Relaxed surfaces of LiGeSe2 (P-1)

Miller indices refer to the conventional cell with roughly a = 6.8 Å, b = 8.7 Å, c = 10.6 Å, alpha = 74.5°, beta = 76.3°, gamma = 69.2°. A slab's termination, or an adsorbate's site, needn't be the most stable one. Unless it was free, the lattice is the bulk crystal's, which may come from another functional.

A (100) slab (24 Ge, 24 Li and 48 Se atoms), relaxed in r2SCAN:
96
Lattice="10.7216 0 0 -4.7545 16.8182 0 0 0 26.7244" pbc="T T F"
Li 1.372 15.551 7.816
Li 6.524 9.96 7.946
Li 8.999 1.539 7.961
Se 5.944 4.952 8.333
Se 3.271 13.608 8.281
Se 2.793 2.806 8.426
Se -1.082 3.88 8.445
Se 0.353 11.286 8.461
Se 7.21 12.323 8.486
Se 8.233 8.03 8.65
Se 1.406 7.012 8.735
Se 5.86 16.388 8.67
Se 6.687 1.033 8.757
Se -0.937 15.395 8.77
Se 4.243 9.604 8.862
Ge 0.735 3.175 9.652
Ge -1.711 11.594 9.699
Ge 4.165 4.229 9.793
Ge 6.718 6.595 9.881
Ge 1.711 12.635 9.884
Ge 4.333 15.003 9.93
Li 1.659 9.271 10.071
Li 3.986 0.921 10.159
Li 7.547 3.442 10.219
Li -0.615 6.335 10.286
Li -3.101 14.643 10.27
Ge 2.573 5.986 10.365
Li 5.224 11.617 10.389
Ge 5.124 8.31 10.538
Ge 0.151 14.377 10.517
Ge 0.33 0.986 10.619
Ge -2.069 9.387 10.631
Ge 2.783 16.724 10.611
Se 4.95 3.074 11.643
Se 1.101 4.51 11.632
Se 7.808 5.675 11.694
Se 2.55 11.514 11.698
Se -1.386 12.958 11.697
Se 5.402 13.993 11.683
Se 2.034 0.121 11.887
Se 8.991 1.282 11.913
Se -0.319 8.596 11.879
Se 6.61 9.614 11.94
Se 3.584 7.343 12.094
Se 1.168 15.837 12.138
Li 2.697 2.657 13.093
Li 0.285 11.082 13.179
Li 5.459 5.303 13.269
Li 8.262 7.845 13.545
Li 3.088 13.623 13.455
Li 5.85 16.27 13.631
Se 7.38 3.089 14.586
Se 4.964 11.583 14.63
Se 4.311 0.826 14.812
Se 0.547 1.987 14.837
Se 1.937 9.313 14.785
Se -1.855 10.331 14.846
Se 3.145 4.933 15.041
Se -0.788 5.968 15.027
Se 5.998 7.412 15.027
Se 0.74 13.252 15.03
Se -3.275 14.416 15.093
Se 3.597 15.853 15.081
Ge 2.25 1.122 16.106
Ge 5.764 2.203 16.114
Ge -0.105 9.539 16.093
Ge 8.397 4.549 16.207
Ge 3.424 10.616 16.187
Li 3.324 7.309 16.335
Li -1.56 12.592 16.438
Ge 5.974 12.94 16.359
Li 0.927 4.283 16.454
Li 1 15.484 16.505
Li 9.316 1.187 16.565
Li 6.888 9.655 16.654
Ge 4.214 3.923 16.794
Ge 6.837 6.291 16.84
Ge 1.83 12.331 16.843
Ge 4.383 14.698 16.931
Ge -0.463 7.332 17.025
Ge -2.909 15.752 17.072
Se 4.304 9.322 17.863
Se 6.615 1.075 17.967
Se 9.484 3.531 17.955
Se 7.142 11.914 17.989
Se 2.687 2.538 18.054
Se 0.314 10.896 18.075
Se 1.337 6.604 18.239
Se 8.194 7.641 18.264
Se -1.092 15.047 18.279
Se 5.754 16.12 18.298
Se 5.276 5.319 18.443
Se 2.604 13.975 18.392
Li 4.303 0.569 18.763
Li 2.023 8.967 18.779
Li 7.176 3.376 18.908

A (011) slab (24 Ge, 24 Li and 48 Se atoms), relaxed in r2SCAN:
96
Lattice="11.8466 0 0 -0.6537 13.7306 0 0 0 28.0992" pbc="T T F"
Li 11.782 0.236 7.601
Li 3.478 6.663 8.057
Li 3.211 13.525 8.084
Se 7.726 4.273 8.325
Se 7.355 11.113 8.312
Se 11.122 11.482 8.626
Se 9.723 1.035 8.666
Se 11.473 4.507 8.722
Se 5.957 0.837 8.816
Se 5.607 7.705 8.779
Se 9.46 7.925 8.755
Se 1.89 1.032 8.894
Se 3.987 4.188 8.936
Se 3.621 11.066 8.944
Se 1.585 7.911 8.997
Ge 9.434 5.714 9.232
Ge 9.026 12.539 9.259
Ge 5.975 5.517 9.374
Ge 5.626 12.364 9.403
Ge 0.871 6.028 10.095
Ge 0.541 12.903 10.127
Li 7.898 2.141 10.441
Li 7.589 8.863 10.388
Li 11.546 2.273 10.487
Li 11.251 8.895 10.481
Li 3.767 8.502 10.697
Li 4.261 1.748 10.789
Ge 2.716 4.726 10.973
Ge 2.392 11.6 11.005
Ge 9.548 5.282 11.619
Ge 9.21 12.156 11.647
Ge 6.064 5.157 11.764
Ge 5.728 11.993 11.79
Se 11.52 6.573 12.142
Se 11.148 13.525 12.092
Se 2.09 2.877 12.183
Se 1.734 9.796 12.239
Se 9.807 3.086 12.291
Se 9.498 9.969 12.269
Se 6.046 2.939 12.391
Se 3.992 6.236 12.378
Se 5.689 9.786 12.412
Se 3.668 13.126 12.377
Se 7.787 6.439 12.81
Se 7.445 13.328 12.785
Li 0.09 4.108 13.751
Li -0.278 10.896 13.818
Li 3.967 3.936 14.035
Li 3.641 10.779 14.064
Li 7.886 3.819 14.281
Li 7.519 10.607 14.348
Se 0.164 1.387 15.314
Se -0.178 8.276 15.289
Se 3.94 1.589 15.722
Se 1.919 4.929 15.688
Se 3.617 8.479 15.722
Se 1.563 11.776 15.708
Se 9.957 4.746 15.831
Se 9.648 11.629 15.808
Se 5.874 4.919 15.861
Se 5.519 11.838 15.916
Se 8.307 1.19 16.007
Se 7.935 8.142 15.957
Ge 1.881 2.722 16.31
Ge 1.545 9.558 16.335
Ge 10.245 2.559 16.453
Ge 9.908 9.433 16.48
Ge 5.217 3.115 17.095
Ge 4.893 9.989 17.126
Li 3.348 12.967 17.31
Li 3.841 6.213 17.402
Li 8.204 5.82 17.618
Li 7.91 12.442 17.613
Li 0.02 5.852 17.711
Li -0.289 12.574 17.658
Ge 7.068 1.812 17.972
Ge 6.737 8.687 18.004
Ge 1.983 2.351 18.697
Ge 1.634 9.198 18.726
Ge 10.429 2.176 18.841
Ge 10.022 9.001 18.867
Se 6.023 6.804 19.103
Se 3.987 3.649 19.155
Se 3.622 10.527 19.163
Se 5.719 13.683 19.205
Se 2.306 0.148 19.283
Se 9.995 6.79 19.344
Se 2.002 7.01 19.321
Se 7.982 10.208 19.377
Se 9.732 13.68 19.433
Se 8.333 3.233 19.473
Se 0.254 3.602 19.787
Se -0.118 10.442 19.774
Li 4.398 1.19 20.015
Li 4.131 8.052 20.043
Li 8.327 0.748 20.498

A (001) slab (24 Ge, 24 Li and 48 Se atoms), relaxed in r2SCAN with the first 50 atoms held:
96
Lattice="8.7387 0 0 3.7973 12.8272 0 0 0 34.4325" pbc="T T F"
Li 8.962 2.387 12.123
Li 6.491 8.801 12.123
Se 6.986 0.531 12.942
Se 4.516 6.944 12.942
Ge 5.881 5.103 13.103
Ge 3.411 11.516 13.103
Se 2.913 0.9 13.177
Se 9.18 7.314 13.177
Li 2.649 5.221 14.072
Li 8.917 11.635 14.072
Ge 7.985 5.518 14.214
Ge 5.514 11.931 14.214
Se 5.011 3.44 14.609
Se 11.279 9.853 14.609
Se 9.211 3.623 14.651
Se 6.741 10.037 14.651
Li 7.241 1.662 15.423
Li 4.77 8.075 15.423
Se 0.808 0.051 16.242
Se 7.076 6.465 16.242
Se 4.999 0.149 16.491
Se 2.528 6.562 16.491
Ge 5.841 4.429 16.676
Ge 3.37 10.843 16.676
Li 9.185 4.775 17.216
Li 6.714 11.188 17.216
Ge 3.79 5.12 17.757
Ge 10.058 11.534 17.757
Se 7.103 2.987 17.942
Se 4.632 9.401 17.942
Se 2.555 3.084 18.191
Se 8.823 9.498 18.191
Li 4.861 1.474 19.009
Li 2.39 7.888 19.009
Se 9.158 5.926 19.781
Se 4.62 6.109 19.823
Se 6.688 12.339 19.781
Se 10.888 12.523 19.823
Ge 1.646 4.032 20.219
Ge 7.914 10.445 20.219
Li 6.982 4.328 20.361
Li 4.511 10.742 20.361
Se 9.189 2.236 21.256
Ge 3.749 4.447 21.33
Se 6.718 8.649 21.256
Ge 10.017 10.86 21.33
Se 5.115 2.605 21.491
Se 11.383 9.019 21.491
Li 3.14 0.748 22.309
Li 9.408 7.162 22.309
Se 3.306 4.076 7.315
Ge 8.084 12.639 7.425
Li 12.124 12.101 7.555
Se 9.838 11.052 7.758
Se 8.274 4.637 7.996
Se 5.951 11.033 7.95
Li 2.32 1.991 8.431
Ge 1.792 4.984 8.657
Li 8.067 9.624 8.992
Se 8.835 1.026 9.422
Se 10.694 7.318 9.449
Se 6.256 7.688 9.514
Se 4.402 1.164 9.698
Ge 7.371 5.729 9.899
Ge 5.149 11.965 9.97
Li 10.242 12.166 10.135
Li 4.233 6.438 10.444
Se 6.19 3.96 11.035
Se 1.973 4.18 11.079
Ge 9.42 6.174 11.12
Se 3.814 10.274 11.084
Ge 7.197 12.455 11.159
Se 8.487 10.556 11.456
Se 7.412 5.407 22.976
Ge 8.702 3.508 23.273
Se 3.346 5.688 23.348
Ge 6.478 9.789 23.313
Se 5.187 11.783 23.353
Se 9.709 12.003 23.397
Li 2.928 9.524 23.989
Li 5.657 3.797 24.297
Ge 2.011 3.997 24.463
Ge 8.528 10.234 24.534
Se 7.7 1.972 24.735
Se 9.643 8.275 24.918
Se 3.266 2.11 25.01
Se 5.204 8.645 24.984
Li 7.831 6.338 25.441
Ge 5.368 10.979 25.775
Li 1.043 1.145 26.002
Se 7.625 11.326 26.436
Se 9.947 4.93 26.482
Se 6.06 4.911 26.674
Li 3.775 3.862 26.878
Ge 7.815 3.323 27.007
Se 3.854 11.887 27.118

A (100) slab (12 Ge, 12 Li and 24 Se atoms), relaxed in r2SCAN with the first 15 atoms held:
48
Lattice="8.7387 0 0 2.9167 10.3173 0 0 0 26.5322" pbc="T T F"
Se 4.579 2.25 11.71
Se 7.14 5.584 11.659
Se 5.414 8.987 11.74
Se 9.127 2.019 11.846
Se 9.952 8.974 11.928
Se 2.475 5.41 12.061
Li 6.885 3.313 13.17
Li 5.164 6.687 13.362
Li 3.444 10.06 13.554
Se 7.854 7.964 14.663
Se 9.115 4.399 14.796
Se 7.023 1.037 14.879
Se 2.833 0.807 15.014
Se 4.915 4.387 14.984
Se 3.189 7.79 15.065
Li 2.87 5.588 7.8
Li 9.646 9.097 7.98
Se 5.279 6.885 8.272
Se 6.683 3.391 8.449
Se 7.531 10.269 8.541
Se 2.422 3.298 8.7
Se 9.517 6.73 8.712
Se 3.255 10.108 8.665
Ge 5.797 1.524 9.728
Ge 5.787 5.101 9.867
Ge 4.194 8.263 9.93
Li 8.961 4.083 10.147
Li 2.466 1.044 10.348
Ge 3.664 4.085 10.467
Li 7.631 8.251 10.504
Ge 7.841 0.576 10.627
Ge 2.109 7.225 10.566
Ge 8.32 2.495 16.089
Ge 8.262 6.179 16.202
Ge 6.714 9.299 16.328
Li 4.932 1.994 16.538
Li 2.817 5.281 16.575
Li 10.105 9.247 16.708
Ge 6.145 5.149 16.787
Ge 4.577 8.243 16.864
Ge 1.601 1.513 17.001
Se 9.661 6.667 17.94
Se 7.081 3.287 18.029
Se 7.97 10.121 18.003
Se 2.771 3.057 18.224
Se 4.819 6.358 18.349
Se 3.637 9.951 18.252
Li 9.423 4.349 18.806

A (011) slab (12 Ge, 12 Li and 24 Se atoms), relaxed in r2SCAN with the first 19 atoms held:
48
Lattice="6.8731 0 0 0.5634 11.8332 0 0 0 27.7914" pbc="T T F"
Ge 2.057 9.801 11.676
Ge 2.017 6.301 11.787
Se 0.818 11.815 12.122
Se 4.061 2.21 12.193
Se 4.266 9.974 12.285
Se 0.806 4.297 12.383
Se 4.225 6.16 12.409
Se 0.771 8.089 12.776
Li 2.766 0.315 13.742
Li 3.141 4.15 14.05
Li 3.517 7.985 14.357
Se 5.512 0.21 15.323
Se 2.058 2.14 15.69
Se 5.477 4.003 15.716
Se 2.58 10.159 15.815
Se 2.222 6.09 15.906
Se 6.028 8.318 15.977
Ge 4.266 1.999 16.312
Ge 4.789 10.332 16.424
Li 7.2 11.785 7.643
Li 0.37 3.87 8.114
Se 2.973 7.898 8.309
Se 2.807 11.676 8.616
Se 6.296 9.786 8.718
Se 6.299 6.01 8.82
Se 5.923 1.946 8.907
Se 2.851 4.169 8.913
Ge 1.653 9.634 9.288
Ge 1.646 6.225 9.399
Ge 0.896 1.177 10.13
Li 5.219 7.996 10.601
Li 5.292 11.7 10.598
Li 5.354 4.341 10.829
Ge 2.278 2.975 10.985
Ge 4.033 5.369 17.116
Li 0.881 4.142 17.475
Li 1.08 0.296 17.837
Li 1.611 8.492 17.769
Ge 5.407 7.149 18.022
Ge 4.618 2.067 18.707
Ge 5.212 10.438 18.825
Se 3.396 4.123 19.134
Se 0.364 6.333 19.13
Se 6.817 2.337 19.317
Se 3.929 8.458 19.367
Se 0.534 10.317 19.367
Se 3.286 0.378 19.737
Li 5.881 4.511 20.089

A (010) slab (12 Ge, 12 Li and 24 Se atoms), relaxed in r2SCAN:
48
Lattice="6.8731 0 0 -2.5779 10.4071 0 0 0 29.5363" pbc="T T F"
Se 2.957 1.708 7.051
Ge -0.49 9.863 7.584
Se 1.345 8.512 8.004
Se -0.56 3.291 8.143
Li 0.306 5.985 8.299
Li 5.15 0.834 8.566
Ge 1.65 2.934 8.638
Se 2.858 5.021 8.972
Se -1.848 9.992 9.671
Ge 1.977 1.452 10.524
Se -0.524 6.136 10.736
Li 0.448 8.746 10.696
Li 5.451 3.476 10.851
Se 4.175 0.895 10.976
Ge 1.717 5.626 11.001
Se 2.906 7.518 11.901
Se 0.742 2.131 12.47
Ge 2.078 4.096 12.832
Li 5.222 6.386 13.34
Se 4.281 3.801 13.415
Se -0.36 8.919 13.465
Li 3.515 0.93 13.619
Ge 1.447 7.549 13.835
Se 0.841 5.287 14.518
Se 6.005 0.107 15.019
Ge 2.821 8.253 15.701
Li 3.331 4.464 15.918
Se 2.565 1.593 16.121
Se 4.628 6.882 16.071
Li -0.954 9.415 16.196
Ge 4.768 1.298 16.704
Se -0.769 3.263 17.066
Se 1.362 8.283 17.635
Ge 2.551 10.175 18.536
Se 2.671 4.5 18.56
Li 1.395 1.918 18.685
Li 3.82 7.056 18.841
Se -2.081 9.665 18.8
Ge 4.869 3.942 19.013
Se -0.757 5.809 19.865
Se 3.988 0.374 20.564
Ge 5.196 2.461 20.899
Li 1.696 4.56 20.97
Li 3.962 9.816 21.237
Se 0.533 2.103 21.394
Se 2.923 7.289 21.533
Ge 4.758 5.938 21.952
Se 3.889 3.687 22.485

A (1-10) slab (18 Ge, 18 Li and 36 Se atoms), relaxed in r2SCAN with the first 37 atoms held:
72
Lattice="10.7216 0 0 -4.0299 12.2697 0 0 0 29.1888" pbc="T T F"
Se 2.683 0.14 11.37
Ge 3.487 8.797 11.6
Li 0.079 9.789 11.744
Se 9.601 1.038 12.007
Ge 6.974 9.627 12.214
Se 5.77 2.078 12.383
Li 3.81 4.669 12.424
Se 1.85 7.26 12.466
Ge -3.384 11.981 12.635
Se -1.981 8.3 12.842
Li 3.511 11.819 13.105
Ge 4.132 0.542 13.249
Se 4.936 9.199 13.479
Se 1.529 3.502 13.615
Li 6.588 6.775 13.917
Se 8.239 4.368 14.172
Se 0.909 10.866 14.17
Ge 6.704 2.539 14.538
Li 9.997 2.136 14.594
Ge 2.568 1.732 14.651
Se 4.334 5.675 15.019
Se -2.997 12.173 15.017
Li -1.346 9.767 15.271
Se 7.743 0.77 15.574
Se 0.306 7.343 15.71
Ge 5.14 3.73 15.94
Li 1.731 4.722 16.084
Se 7.223 8.241 16.347
Ge 8.627 4.56 16.554
Se 3.393 9.281 16.722
Se 3.502 2.193 16.806
Li 1.433 11.872 16.764
Ge -1.732 6.914 16.975
Se -0.329 3.234 17.182
Li 5.163 6.752 17.444
Ge 1.755 7.744 17.589
Se 6.589 4.132 17.819
Se 0.797 5.079 7.12
Se 7.799 4.892 7.773
Se 3.896 7.213 8.067
Ge -0.987 3.756 8.494
Li 1.96 9.08 8.621
Ge 2.26 5.481 8.852
Li 5.763 4.418 9.166
Se -0.322 8.461 9.415
Li 8.426 6.479 9.632
Se 6.516 9.534 9.832
Se 3.291 3.686 9.911
Ge 4.998 7.647 10.132
Li 4.926 11.623 10.153
Ge 0.77 6.652 10.363
Se 2.614 10.742 10.646
Li 1.047 2.946 11.046
Se -0.669 4.909 10.997
Se 6.091 5.962 11.254
Se -0.872 10.616 17.877
Li 7.93 1.584 18.057
Li 7.48 9.752 18.337
Se 2.733 5.873 18.503
Se 5.73 11.824 18.516
Ge 4.211 9.989 18.834
Li 0.434 4.957 18.978
Ge 0.197 8.915 19.043
Se 5.802 0.663 19.334
Se -1.276 7.015 19.358
Se 5.773 8.714 20.115
Li -0.613 11.791 20.149
Ge 2.675 11.094 20.374
Ge 6.147 11.073 20.858
Se 0.96 9.601 21.197
Se -2.629 11.614 21.794
Se 4.196 11.595 22.134

A (1-10) slab (30 Ge, 30 Li and 60 Se atoms), relaxed in r2SCAN with the first 37 atoms held:
120
Lattice="10.7216 0 0 -4.0299 12.2697 0 0 0 37.8684" pbc="T T F"
Se 0.306 7.343 15.71
Ge 5.14 3.73 15.94
Li 1.731 4.722 16.084
Se 7.223 8.241 16.347
Ge 8.627 4.56 16.554
Se 3.393 9.281 16.722
Se 3.502 2.193 16.806
Li 1.433 11.872 16.764
Ge -1.732 6.914 16.975
Se -0.329 3.234 17.182
Li 5.163 6.752 17.444
Ge 1.755 7.744 17.589
Se 6.589 4.132 17.819
Se -0.848 10.705 17.955
Li 8.241 1.708 18.257
Se 2.561 5.799 18.509
Se 5.862 11.571 18.512
Li 7.62 9.338 18.934
Ge 4.327 9.742 18.878
Ge 0.191 8.935 18.991
Se 5.986 0.608 19.359
Se -1.344 7.106 19.357
Li 0.307 4.7 19.611
Se 5.366 7.972 19.914
Se 1.959 2.276 20.049
Ge 2.763 10.933 20.28
Li -0.646 11.925 20.424
Se 8.876 3.174 20.687
Ge 6.249 11.763 20.894
Se 5.045 4.214 21.062
Li 3.085 6.805 21.104
Se 1.125 9.396 21.146
Ge -0.079 1.847 21.315
Se -2.706 10.436 21.522
Li 6.816 1.685 21.784
Ge 3.408 2.677 21.929
Se 4.212 11.334 22.159
Se 0.734 5.14 7.119
Se 7.701 5.02 7.782
Se 3.846 7.208 8.081
Ge -1.079 3.877 8.477
Li 1.908 9.087 8.643
Ge 2.206 5.501 8.862
Li 5.694 4.442 9.207
Se -0.381 8.453 9.433
Li 8.337 6.543 9.703
Se 6.506 9.465 9.801
Se 3.214 3.699 9.918
Li 4.905 11.56 10.144
Ge 4.942 7.642 10.157
Ge 0.726 6.659 10.391
Se 2.569 10.707 10.631
Se -0.735 4.923 10.985
Li 0.971 2.952 11.128
Se 2.813 0.087 11.316
Se 6.015 5.957 11.302
Ge 3.43 8.784 11.636
Li -0.067 9.685 11.723
Se 9.745 1.075 11.787
Ge 6.976 9.626 12.175
Li 3.619 4.931 12.295
Se 5.913 1.992 12.356
Se 1.85 7.25 12.514
Ge -3.29 11.978 12.513
Se -2.034 8.334 12.951
Ge 4.193 0.541 13.215
Li 3.414 11.84 13.151
Se 4.91 9.341 13.452
Se 1.508 3.535 13.679
Li 6.561 6.836 13.885
Se 8.255 4.383 14.178
Se 0.931 10.883 14.215
Ge 6.73 2.549 14.531
Ge 2.611 1.748 14.612
Li -0.682 2.159 14.585
Se -2.974 12.194 14.914
Se 4.327 5.69 15.063
Li -1.408 9.788 15.15
Se 7.795 0.792 15.58
Se 0.737 5.626 22.393
Li 5.893 8.872 22.438
Se 4.232 0.753 22.881
Se 7.559 6.489 22.948
Li 9.246 4.217 23.153
Ge 5.982 4.673 23.222
Ge 1.829 3.846 23.356
Se 3.604 7.755 23.606
Se 0.307 2.007 23.707
Li -2.032 11.857 23.803
Se 7.024 2.895 24.254
Se -0.348 9.47 24.477
Ge 4.407 5.845 24.636
Li 1.166 6.949 24.709
Se 6.518 10.312 24.983
Ge 7.866 6.719 25.34
Se 2.863 11.313 25.45
Li 4.592 1.927 25.479
Se 2.771 4.308 25.522
Ge -2.405 9.063 25.713
Li 4.382 8.89 25.8
Se -1.177 5.38 26.174
Ge 1.126 9.91 26.362
Se 2.469 0.504 26.548
Se 5.784 6.363 26.535
Li 7.366 3.741 26.749
Li 6.793 11.877 26.952
Se 9.129 1.703 27.165
Se 2.051 7.979 27.197
Ge 3.606 12.134 27.549
Li -0.269 7.159 27.768
Ge -0.465 11.122 27.761
Se 5.167 2.849 27.993
Se -1.952 9.235 28.089
Li 2.759 1.727 28.82
Se 5.196 10.931 28.863
Ge 6.072 1.016 29.044
Ge 9.562 1.031 29.531
Se 0.307 11.837 29.905
Se 0.754 1.678 30.468
Se 7.594 1.569 30.785

A (110) slab (12 Ge, 12 Li and 24 Se atoms), relaxed in r2SCAN with the first 17 atoms held:
48
Lattice="8.9678 0 0 0.8664 10.6866 0 0 0 26.6884" pbc="T T F"
Se 7.119 6.885 11.533
Ge 5.322 8.485 11.592
Li 8.631 2.308 11.657
Se 2.443 1.584 11.926
Ge 5.832 4.945 12.252
Li 5.107 1.165 12.521
Se 3.512 5.522 12.635
Se 7.644 0.127 12.987
Li 2.251 10.068 13.344
Se 4.96 9.323 13.701
Se 9.091 3.927 14.054
Li 7.496 8.285 14.168
Ge 6.771 4.504 14.437
Se 1.192 7.866 14.762
Li 3.973 7.141 15.032
Ge 7.281 0.965 15.096
Se 5.484 2.564 15.155
Se 1.806 8.882 6.981
Se 8.883 4.659 7.932
Li 1.795 6.552 7.887
Se 3.015 2.204 8.178
Ge 0.752 2.651 8.404
Se 3.965 5.826 8.892
Ge 1.948 9.76 9.029
Se 8.369 0.963 9.19
Li 6.518 5.231 9.277
Ge 2.895 0.469 9.932
Se 5.912 10.127 9.912
Li 3.569 3.687 10.497
Se 6.145 3.178 10.778
Ge 3.526 7.082 10.784
Se 1.455 8.295 10.908
Se 2.181 1.206 15.755
Se 6.503 6.341 15.757
Ge 9.07 2.349 15.866
Li 0.871 5.734 16.534
Ge 0.781 8.878 16.82
Se 7.619 10.109 16.839
Li 5.691 4.412 17.26
Se 3.21 4.89 17.312
Se 4.27 8.56 17.42
Ge 2.644 10.242 17.562
Se 8.397 3.446 17.8
Li 1.972 2.927 18.37
Se 9.497 7.343 18.556
Li 8.151 1.057 18.758
Ge 3.05 6.785 18.903
Se 1.535 0.653 19.559

A (112) slab (18 Ge, 18 Li and 36 Se atoms), relaxed in r2SCAN with the first 33 atoms held:
72
Lattice="8.9678 0 0 -2.3813 13.7715 0 0 0 28.5501" pbc="T T F"
Li 7.116 8.864 11.338
Se 5.161 2.945 11.374
Se 4.466 10.021 11.653
Ge 5.766 5.215 11.901
Ge 0.081 2.452 12.026
Li 1.733 10.719 11.964
Se -1.001 11.417 12.275
Se 0.686 4.722 12.553
Li 5.318 12.574 12.589
Li 2.255 0.124 13.145
Se 2.538 13.171 13.081
Se 3.969 5.966 13.314
Ge 7.533 5.219 13.547
Se 8.686 1.048 13.809
Se 7.576 7.602 13.941
Ge 4.317 9.672 13.918
Li 5.977 1.731 14.275
Ge 5.256 7.561 14.632
Se 1.998 9.63 14.609
Se 3.269 2.413 14.741
Ge 2.04 12.013 15.003
Se 5.605 11.267 15.236
Li 0.732 3.337 15.405
Se 7.036 4.062 15.469
Li 4.256 4.658 15.961
Se -0.08 12.511 15.997
Se 1.606 5.815 16.275
Ge 2.906 1.009 16.524
Li 7.841 6.513 16.586
Ge 3.807 12.018 16.649
Se 5.107 7.211 16.897
Se 6.793 0.516 17.176
Li 2.458 8.368 17.212
Ge 2.612 6.33 6.666
Se 1.557 8.479 6.841
Se 1.044 0.679 7.037
Li 7.66 1.315 7.459
Li 1.273 2.951 8.214
Se 7.621 3.664 8.432
Se 2.536 5.11 8.666
Se -1.608 9.846 8.736
Ge 0.738 9.262 8.911
Li 5.089 4.58 8.98
Ge 0.718 0.066 9.225
Se 1.519 11.516 9.305
Se 7.288 0.071 9.808
Li 0.274 5.756 9.974
Ge -0.772 11.699 10.007
Se 6.028 6.654 10.118
Ge 7.271 2.417 10.373
Se 1.883 1.697 10.617
Se 1.022 8.039 10.842
Li 3.648 7.641 11.035
Se -0.364 9.228 17.667
Li 6.016 9.635 17.669
Se 1.079 1.792 17.835
Ge 4.652 1.051 18.197
Se 3.597 10.517 18.369
Se 4.643 3.393 18.623
Ge 1.409 5.47 18.566
Li 0.293 11.549 18.658
Se -0.897 5.734 19.209
Ge 2.298 3.335 19.37
Ge -0.083 7.972 19.594
Li 4.334 12.629 19.678
Se 2.251 7.376 19.771
Se -2.043 12.111 19.825
Se 1.806 13.43 19.961
Li 1.704 0.499 20.374
Se 1.797 2.749 21.463
Se -0.889 8.784 21.652
Ge 6.981 10.914 21.842

A (13-1) slab (30 Ge, 30 Li and 60 Se atoms), relaxed in r2SCAN with the first 48 atoms held:
120
Lattice="14.058 0 0 -3.545 16.1693 0 0 0 26.7768" pbc="T T F"
Se 11.724 9.074 11.049
Se 8.052 10.991 11.003
Li 9.659 1.144 11.189
Ge 9.427 16.039 11.334
Li 3.088 1.139 11.544
Se 4.859 8.679 11.498
Se 1.313 7.063 11.626
Se 8.49 7.041 11.675
Ge 2.865 12.07 11.701
Se 11.965 5.148 11.829
Ge 6.494 3.175 12.053
Li -0.196 13.275 12.133
Li 6.833 13.275 12.133
Ge 10.716 7.205 12.212
Se 5.246 5.232 12.436
Se 1.84 3.317 12.64
Se 8.721 3.34 12.59
Ge 10.801 14.48 12.564
Li 0.065 9.242 12.722
Se 12.352 1.702 12.767
Ge 4.238 10.511 12.931
Li 7.551 9.236 13.076
Se 5.487 1.306 13.216
Se 5.614 15.559 13.263
Se -1.385 15.416 13.514
Se 2.287 13.499 13.561
Li 0.222 5.569 13.701
Ge 3.535 4.295 13.846
Se 9.479 13.104 14.01
Li 7.709 5.564 14.055
Se 5.933 11.488 14.137
Ge 11.031 0.326 14.213
Se -0.948 11.466 14.186
Se 2.528 9.573 14.341
Li 0.94 1.531 14.644
Li 7.97 1.531 14.644
Ge 11.115 7.6 14.565
Ge 1.279 11.63 14.724
Se 9.866 9.657 14.948
Ge 4.908 2.735 15.076
Se -0.716 7.765 15.102
Se 6.461 7.742 15.151
Li 4.686 13.667 15.233
Se 2.915 6.127 15.278
Ge 8.859 14.936 15.443
Li -1.886 13.661 15.587
Se 10.108 5.731 15.728
Se -0.279 3.815 15.774
Se 3.109 11.693 7.321
Ge 8.874 2.5 7.567
Se 6.807 12.65 7.58
Se 10.363 11.345 7.657
Se 0.24 8.448 7.919
Li 4.981 5.106 8.02
Se 10.574 6.89 8.066
Se 3.836 7.398 8.243
Se 7.134 8.861 8.266
Ge 8.3 10.972 8.359
Li 4.909 0.581 8.498
Se 7.45 4.613 8.521
Li 12.255 0.87 8.694
Li 2.179 9.951 8.791
Ge 4.874 11.91 8.753
Se 4.045 2.926 8.978
Se 0.822 4.722 8.966
Ge 1.777 6.934 8.997
Se 7.379 0.871 9.066
Se 10.69 2.698 9.091
Li 1.768 13.145 9.05
Ge -1.805 14.723 9.074
Ge -1.685 7.69 9.152
Li 9.593 13.373 9.154
Ge 6.308 2.88 9.653
Li 9.296 8.394 9.666
Se 0.574 0.788 9.879
Li 9.668 4.876 9.958
Ge 6.032 10.079 10.011
Se 7.804 15.012 10.042
Se 0.4 15.102 10.017
Ge -0.495 6.049 10.445
Se 4.3 13.535 10.453
Li 2.919 4.46 10.69
Se 1.007 11.157 10.711
Se -2.625 12.991 10.84
Se 10.445 1.839 15.933
Se 6.686 3.765 16.09
Li 4.722 10.348 16.133
Se 3.462 1.281 16.323
Ge 8.26 8.713 16.294
Li -1.612 10.27 16.479
Se 10.518 15.922 16.725
Se 3.827 16.066 16.745
Ge 1.739 4.728 16.765
Se 7.191 14.045 16.903
Ge 1.535 11.925 17.117
Li 12.58 6.549 17.175
Li 12.308 1.452 17.603
Ge 9.404 7.053 17.607
Se 3.79 12.159 17.61
Se 0.273 13.893 17.612
Ge 9.583 0.149 17.705
Li 6.093 1.846 17.787
Se 11.029 12.038 17.831
Ge 6.016 7.834 17.852
Se 7.071 10.056 17.864
Ge 2.882 2.893 18.03
Li 5.321 5.018 17.97
Li 9.543 13.981 18.083
Li 2.757 14.37 18.117
Se 0.322 10.257 18.241
Ge -0.539 3.867 18.41
Se 0.654 5.959 18.52
Se 3.955 7.414 18.491
Se 11.139 7.891 18.823
Li 9.933 10.104 18.841
Se 7.54 6.265 18.855
Se 11.449 3.499 19.098
Se 0.93 2.166 19.189
Ge -0.982 12.268 19.223
Se 4.623 3.166 19.475
